Relaxed crystal structures

Cu8Bi (I4/mmm), relaxed in r2SCAN:
{"group": "I4/mmm", "cell": {"a": 7.978, "c": 3.748}, "sites": [["Cu", "8h", 0.3199, 0.3199, 0], ["Cu", "8i", 0.3456, 0, 0], ["Bi", "2a", 0, 0, 0]]}

Cu8Bi (P-3), relaxed in r2SCAN:
{"group": "P-3", "cell": {"a": 4.385, "c": 61.74}, "sites": [["Cu", "6g", 0.3332, -0.0004, 0.0167], ["Cu", "2c", 0, 0, 0.0501], ["Cu", "2d", "1/3", "2/3", 0.0502], ["Cu", "2d", "2/3", "1/3", 0.0501], ["Cu", "6g", 0.6669, 0.0004, 0.0835], ["Cu", "6g", 0.3332, -0.0005, 0.1169], ["Cu", "2c", 0, 0, 0.1503], ["Cu", "2d", "1/3", "2/3", 0.1504], ["Cu", "2d", "2/3", "1/3", 0.1503], ["Cu", "6g", 0.6671, 0.0006, 0.1837], ["Cu", "6g", 0.3332, -0.0008, 0.2171], ["Cu", "2c", 0, 0, 0.2505], ["Cu", "2d", "1/3", "2/3", 0.2506], ["Cu", "2d", "2/3", "1/3", 0.2504], ["Cu", "6g", 0.6668, 0.0004, 0.2839], ["Cu", "6g", 0.333, -0.0037, 0.3171], ["Cu", "2c", 0, 0, 0.3499], ["Cu", "2d", "2/3", "1/3", 0.3498], ["Bi", "2d", "1/3", "2/3", 0.3681], ["Bi", "2d", "2/3", "1/3", 0.4147], ["Bi", "2c", 0, 0, 0.4421], ["Bi", "2d", "1/3", "2/3", 0.4864]]}

Cu8Bi (P21/c), relaxed in r2SCAN:
{"group": "P2_1/c", "cell": {"a": 45.948, "b": 5.047, "c": 4.398, "beta": 89.94}, "sites": [["Cu", "4e", 0.0224, 0.1249, 0.4148], ["Cu", "4e", 0.0225, 0.6251, 0.4154], ["Cu", "4e", 0.0673, 0.1249, 0.7454], ["Cu", "4e", 0.0674, 0.6252, 0.7458], ["Cu", "4e", 0.1122, 0.125, 0.076], ["Cu", "4e", 0.1123, 0.6249, 0.0763], ["Cu", "4e", 0.1571, 0.1252, 0.4063], ["Cu", "4e", 0.1572, 0.6247, 0.4067], ["Cu", "4e", 0.2021, 0.1249, 0.7361], ["Cu", "4e", 0.202, 0.6251, 0.737], ["Cu", "4e", 0.247, 0.1245, 0.0676], ["Cu", "4e", 0.2469, 0.6258, 0.0668], ["Cu", "4e", 0.2918, 0.1244, 0.4006], ["Cu", "4e", 0.2918, 0.6238, 0.3955], ["Cu", "4e", 0.337, 0.1281, 0.7285], ["Cu", "4e", 0.336, 0.63, 0.7282], ["Bi", "4e", 0.3897, 0.0304, 0.0325], ["Bi", "4e", 0.4666, 0.9588, -0.0003]]}

Cu8Bi (C2/m), relaxed in r2SCAN:
{"group": "C2/m", "cell": {"a": 8.031, "b": 3.576, "c": 69.952, "beta": 93.02}, "sites": [["Cu", "4i", 0.1525, 0, 0.0057], ["Cu", "4i", 0.4575, 0, 0.0171], ["Cu", "4i", 0.7624, 0, 0.0286], ["Cu", "4i", 0.0675, 0, 0.04], ["Cu", "4i", 0.3725, 0, 0.0514], ["Cu", "4i", 0.6775, 0, 0.0629], ["Cu", "4i", 0.9826, 0, 0.0742], ["Cu", "4i", 0.2877, 0, 0.0857], ["Cu", "4i", 0.5926, 0, 0.0971], ["Cu", "4i", 0.8977, 0, 0.1085], ["Cu", "4i", 0.2028, 0, 0.1199], ["Cu", "4i", 0.5078, 0, 0.1314], ["Cu", "4i", 0.8128, 0, 0.1428], ["Cu", "4i", 0.1179, 0, 0.1542], ["Cu", "4i", 0.4228, 0, 0.1657], ["Cu", "4i", 0.7278, 0, 0.177], ["Cu", "4i", 0.0328, 0, 0.1885], ["Cu", "4i", 0.3376, 0, 0.1999], ["Cu", "4i", 0.6427, 0, 0.2113], ["Cu", "4i", 0.9479, 0, 0.2227], ["Cu", "4i", 0.2529, 0, 0.2342], ["Cu", "4i", 0.5581, 0, 0.2456], ["Cu", "4i", 0.8633, 0, 0.257], ["Cu", "4i", 0.168, 0, 0.2685], ["Cu", "4i", 0.4731, 0, 0.2799], ["Cu", "4i", 0.7778, 0, 0.2912], ["Cu", "4i", 0.0821, 0, 0.3028], ["Cu", "4i", 0.3868, 0, 0.3141], ["Cu", "4i", 0.6924, 0, 0.3255], ["Cu", "4i", 0.9965, 0, 0.3371], ["Cu", "4i", 0.3028, 0, 0.3486], ["Cu", "4i", 0.6124, 0, 0.3596], ["Bi", "4i", 0.9209, 0, 0.3787], ["Bi", "4i", 0.2343, 0, 0.4186], ["Bi", "4i", 0.5314, 0, 0.4477], ["Bi", "4i", 0.8536, 0, 0.4853]]}

Cu8Bi (Pmma), relaxed in r2SCAN:
{"group": "Pmma", "cell": {"a": 11.478, "b": 3.746, "c": 5.659}, "sites": [["Cu", "2a", 0, 0, 0], ["Cu", "4j", 0.0522, 0.5, 0.3109], ["Cu", "4i", 0.1003, 0, 0.5978], ["Cu", "4j", 0.1335, 0.5, 0.8877], ["Cu", "2f", 0.25, 0.5, 0.53], ["Bi", "2e", 0.25, 0, 0.1616]]}

Cu8Bi (Pmma), relaxed in r2SCAN:
{"group": "Pmma", "cell": {"a": 3.602, "b": 3.493, "c": 80.53}, "sites": [["Cu", "2e", 0.25, 0, 0.0112], ["Cu", "2f", 0.75, 0.5, 0.0112], ["Cu", "2e", 0.75, 0, 0.0337], ["Cu", "2f", 0.25, 0.5, 0.0337], ["Cu", "2e", 0.25, 0, 0.0562], ["Cu", "2f", 0.75, 0.5, 0.0562], ["Cu", "2e", 0.75, 0, 0.0786], ["Cu", "2f", 0.25, 0.5, 0.0786], ["Cu", "2e", 0.25, 0, 0.1011], ["Cu", "2f", 0.75, 0.5, 0.1011], ["Cu", "2e", 0.75, 0, 0.1236], ["Cu", "2f", 0.25, 0.5, 0.1236], ["Cu", "2e", 0.25, 0, 0.146], ["Cu", "2f", 0.75, 0.5, 0.146], ["Cu", "2e", 0.75, 0, 0.1685], ["Cu", "2f", 0.25, 0.5, 0.1685], ["Cu", "2e", 0.25, 0, 0.191], ["Cu", "2f", 0.75, 0.5, 0.1909], ["Cu", "2e", 0.75, 0, 0.2134], ["Cu", "2f", 0.25, 0.5, 0.2134], ["Cu", "2e", 0.25, 0, 0.2359], ["Cu", "2f", 0.75, 0.5, 0.2359], ["Cu", "2e", 0.75, 0, 0.2583], ["Cu", "2f", 0.25, 0.5, 0.2584], ["Cu", "2e", 0.25, 0, 0.2809], ["Cu", "2f", 0.75, 0.5, 0.2808], ["Cu", "2e", 0.75, 0, 0.3032], ["Cu", "2f", 0.25, 0.5, 0.3033], ["Cu", "2e", 0.25, 0, 0.326], ["Cu", "2f", 0.75, 0.5, 0.3256], ["Cu", "2e", 0.75, 0, 0.3484], ["Cu", "2f", 0.25, 0.5, 0.3481], ["Bi", "2e", 0.25, 0, 0.3751], ["Bi", "2f", 0.75, 0.5, 0.4125], ["Bi", "2f", 0.25, 0.5, 0.4452], ["Bi", "2f", 0.75, 0.5, 0.4833]]}

Cu8Bi (P3), relaxed in r2SCAN:
{"group": "P3", "cell": {"a": 4.382, "c": 46.028}, "sites": [["Cu", "3d", 0.3308, -0.0015, 0], ["Cu", "3d", 0.6661, -0.001, 0.0446], ["Cu", "1a", 0, 0, 0.0893], ["Cu", "1b", "1/3", "2/3", 0.0895], ["Cu", "1c", "2/3", "1/3", 0.0892], ["Cu", "3d", 0.3335, 0.0004, 0.1342], ["Cu", "3d", 0.6666, -0.0002, 0.1791], ["Cu", "1a", 0, 0, 0.224], ["Cu", "1b", "1/3", "2/3", 0.224], ["Cu", "1c", "2/3", "1/3", 0.224], ["Cu", "3d", 0.3333, 0.0002, 0.2688], ["Cu", "3d", 0.6666, -0.0001, 0.3137], ["Cu", "1a", 0, 0, 0.3585], ["Cu", "1b", "1/3", "2/3", 0.3586], ["Cu", "1c", "2/3", "1/3", 0.3585], ["Cu", "3d", 0.3332, 0.0001, 0.4034], ["Cu", "3d", 0.6664, 0, 0.4483], ["Cu", "1a", 0, 0, 0.4931], ["Cu", "1b", "1/3", "2/3", 0.4932], ["Cu", "1c", "2/3", "1/3", 0.4932], ["Cu", "3d", 0.333, 0.0002, 0.538], ["Cu", "3d", 0.6657, -0.0002, 0.5829], ["Cu", "1a", 0, 0, 0.6273], ["Cu", "1b", "1/3", "2/3", 0.628], ["Cu", "1c", "2/3", "1/3", 0.6278], ["Cu", "3d", 0.3355, 0.0012, 0.6723], ["Bi", "1a", 0, 0, 0.7251], ["Bi", "1b", "1/3", "2/3", 0.7635], ["Bi", "1c", "2/3", "1/3", 0.8172], ["Bi", "1a", 0, 0, 0.8551], ["Bi", "1b", "1/3", "2/3", 0.9088], ["Bi", "1c", "2/3", "1/3", 0.9472]]}

Cu8Bi (P-1), relaxed in r2SCAN:
{"group": "P-1", "cell": {"a": 4.39, "b": 4.402, "c": 56.519, "alpha": 90.71, "beta": 90.96, "gamma": 69.95}, "sites": [["Cu", "2i", 0.2524, 0.0008, 0.0112], ["Cu", "2i", 0.7523, 0.5007, 0.0111], ["Cu", "2i", 0.7572, 0.0021, 0.0334], ["Cu", "2i", 0.2572, 0.5022, 0.0335], ["Cu", "2i", 0.262, 0.0036, 0.0558], ["Cu", "2i", 0.762, 0.5036, 0.0558], ["Cu", "2i", 0.7667, 0.0051, 0.0781], ["Cu", "2i", 0.2667, 0.5051, 0.0781], ["Cu", "2i", 0.2715, 0.0066, 0.1004], ["Cu", "2i", 0.7716, 0.5066, 0.1004], ["Cu", "2i", 0.7763, 0.0081, 0.1227], ["Cu", "2i", 0.2763, 0.5081, 0.1227], ["Cu", "2i", 0.2812, 0.0095, 0.145], ["Cu", "2i", 0.7811, 0.5097, 0.145], ["Cu", "2i", 0.7859, 0.0112, 0.1673], ["Cu", "2i", 0.2859, 0.511, 0.1673], ["Cu", "2i", 0.2908, 0.0124, 0.1896], ["Cu", "2i", 0.7906, 0.5127, 0.1897], ["Cu", "2i", 0.7956, 0.0141, 0.2119], ["Cu", "2i", 0.2955, 0.514, 0.2119], ["Cu", "2i", 0.3004, 0.0156, 0.2342], ["Cu", "2i", 0.8002, 0.5157, 0.2343], ["Cu", "2i", 0.8052, 0.0171, 0.2565], ["Cu", "2i", 0.305, 0.5172, 0.2565], ["Cu", "2i", 0.3101, 0.0185, 0.2788], ["Cu", "2i", 0.8099, 0.5185, 0.2789], ["Cu", "2i", 0.8142, 0.0199, 0.3011], ["Cu", "2i", 0.3146, 0.5208, 0.3011], ["Cu", "2i", 0.3179, 0.0235, 0.3234], ["Cu", "2i", 0.821, 0.5195, 0.3236], ["Cu", "2i", 0.8174, 0.0185, 0.3455], ["Cu", "2i", 0.3275, 0.5311, 0.3454], ["Bi", "2i", 0.3078, 0.048, 0.3742], ["Bi", "2i", 0.6807, 0.5122, 0.4137], ["Bi", "2i", 1.0698, 0.8409, 0.4428], ["Bi", "2i", 0.3016, 0.3381, 0.4856]]}
